Relaxed structures: Pbam Bi2Al4O9(100) on P63/mmc WSe2(0001)

2 cells of Bi2Al4O9(100) on 10 of WSe2(0001), with [001] along [1-100]; the film is strained by +1.8% and +0.7% in the plane and −0.9% along its normal. The learned potential PET-MAD placed the film on the substrate, for up to three pairs of terminations. DFT then relaxed up to 6 Å on each side of the interface, with the rest of the substrate held and the rest of the film rigid, and the same atoms of each slab alone.

The strained slab of Pbam Bi2Al4O9(100) alone (40 Al, 20 Bi and 90 O atoms), relaxed in r2SCAN+rVV10:
150
Lattice="0 5.7146 0 -16.4966 0 0 0 0 33.6" pbc="T T F"
Bi -11.419 0.516 6.719
Bi -3.173 0.516 6.719
O -12.374 1.894 7.836
O -4.128 1.897 7.832
O -9.721 0.574 7.893
O -1.474 0.578 7.892
O -9.655 3.347 8.109
O -1.407 3.35 8.11
O -11.932 4.835 8.156
O -3.683 4.836 8.158
Al -12.566 3.325 8.779
Al -4.319 3.326 8.779
Al -10.011 4.8 9.008
Al -1.76 4.804 9.006
Al -9.921 1.968 9.133
Al -1.674 1.971 9.134
O -14.144 3.515 9.41
O -5.896 3.516 9.41
O -11.266 3.167 10.1
O -3.019 3.163 10.1
O -10.7 0.474 10.168
O -2.451 0.474 10.168
O -8.456 1.943 10.187
O -0.209 1.945 10.188
O -8.55 4.713 10.166
O -0.3 4.715 10.165
Al -15.624 3.369 10.303
Al -7.376 3.369 10.303
Bi -12.938 0.437 10.46
Bi -4.689 0.437 10.46
Bi -8.818 0.456 11.702
Bi -0.569 0.456 11.703
O -14.897 0.428 11.871
O -6.649 0.428 11.871
Al -11.606 3.267 11.879
Al -3.358 3.266 11.879
O -15.07 3.297 11.967
O -6.821 3.297 11.967
O -12.637 4.717 12.03
O -4.389 4.717 12.029
O -12.654 1.842 12.086
O -4.405 1.841 12.087
Al -14.37 1.92 12.987
Al -6.122 1.92 12.987
O -10.251 3.289 12.99
O -2.003 3.289 12.99
Al -14.377 4.659 12.991
Al -6.129 4.659 12.991
O -16.069 1.878 13.948
O -7.821 1.878 13.948
O -16.082 4.719 13.942
O -7.834 4.719 13.942
O -13.666 3.286 14.043
O -5.418 3.286 14.043
O -13.82 0.425 14.091
O -5.571 0.425 14.091
Al -8.913 3.297 14.111
Al -0.665 3.297 14.111
Bi -11.654 0.447 14.256
Bi -3.406 0.447 14.256
Bi -15.78 0.445 15.534
Bi -7.531 0.445 15.534
O -9.697 0.426 15.699
O -1.448 0.426 15.699
Al -13.036 3.298 15.68
O -9.542 3.287 15.749
Al -4.787 3.298 15.68
O -1.294 3.287 15.749
O -11.945 1.879 15.844
O -3.697 1.879 15.844
O -11.956 4.719 15.847
O -3.708 4.719 15.847
Al -10.246 1.921 16.805
Al -1.998 1.921 16.805
O -14.374 3.294 16.8
O -6.126 3.294 16.8
Al -10.253 4.66 16.8
Al -2.005 4.66 16.8
O -8.543 1.863 17.758
O -0.295 1.863 17.758
O -8.554 4.705 17.761
O -0.306 4.705 17.761
O -10.805 0.44 17.905
O -2.557 0.44 17.905
Al -15.712 3.286 17.923
O -10.961 3.295 17.853
Al -7.464 3.286 17.923
O -2.713 3.295 17.853
Bi -12.969 0.424 18.067
Bi -4.721 0.424 18.067
Bi -8.846 0.423 19.35
Bi -0.598 0.423 19.35
O -14.93 0.439 19.51
O -6.682 0.439 19.51
Al -11.589 3.286 19.491
Al -3.341 3.286 19.491
O -15.082 3.294 19.56
O -6.834 3.294 19.56
O -12.668 1.863 19.658
O -4.42 1.863 19.658
O -12.677 4.706 19.655
O -4.429 4.706 19.655
Al -14.37 1.92 20.611
Al -6.122 1.92 20.611
O -10.251 3.289 20.614
O -2.003 3.289 20.614
Al -14.377 4.659 20.615
Al -6.129 4.659 20.615
O -16.101 4.725 21.55
O -7.853 4.725 21.55
O -16.099 1.857 21.55
O -7.85 1.857 21.55
O -13.673 3.289 21.636
O -5.424 3.289 21.636
O -13.846 0.431 21.72
O -5.598 0.431 21.72
Al -8.9 3.29 21.72
Al -0.652 3.29 21.72
Bi -11.678 0.432 21.894
Bi -3.43 0.432 21.894
Bi -15.807 0.436 23.147
Bi -7.558 0.436 23.147
Al -13.116 3.286 23.305
Al -4.868 3.286 23.305
O -9.79 0.43 23.439
O -1.542 0.43 23.439
O -11.988 1.901 23.418
O -3.74 1.901 23.418
O -11.996 4.677 23.419
O -3.748 4.677 23.419
O -9.27 3.291 23.485
O -1.022 3.291 23.485
O -14.595 3.273 24.212
O -6.347 3.273 24.212
Al -10.523 1.879 24.527
Al -2.274 1.879 24.527
Al -10.53 4.698 24.522
Al -2.282 4.698 24.522
Al -16.195 3.287 24.797
Al -7.947 3.287 24.797
O -10.874 3.29 25.49
O -2.625 3.29 25.49
O -8.44 1.81 25.555
O -0.192 1.81 25.555
O -8.418 4.766 25.558
O -0.169 4.766 25.558
O -10.82 0.428 25.691
O -2.572 0.428 25.691
Bi -9.139 0.425 26.883
Bi -0.891 0.425 26.883
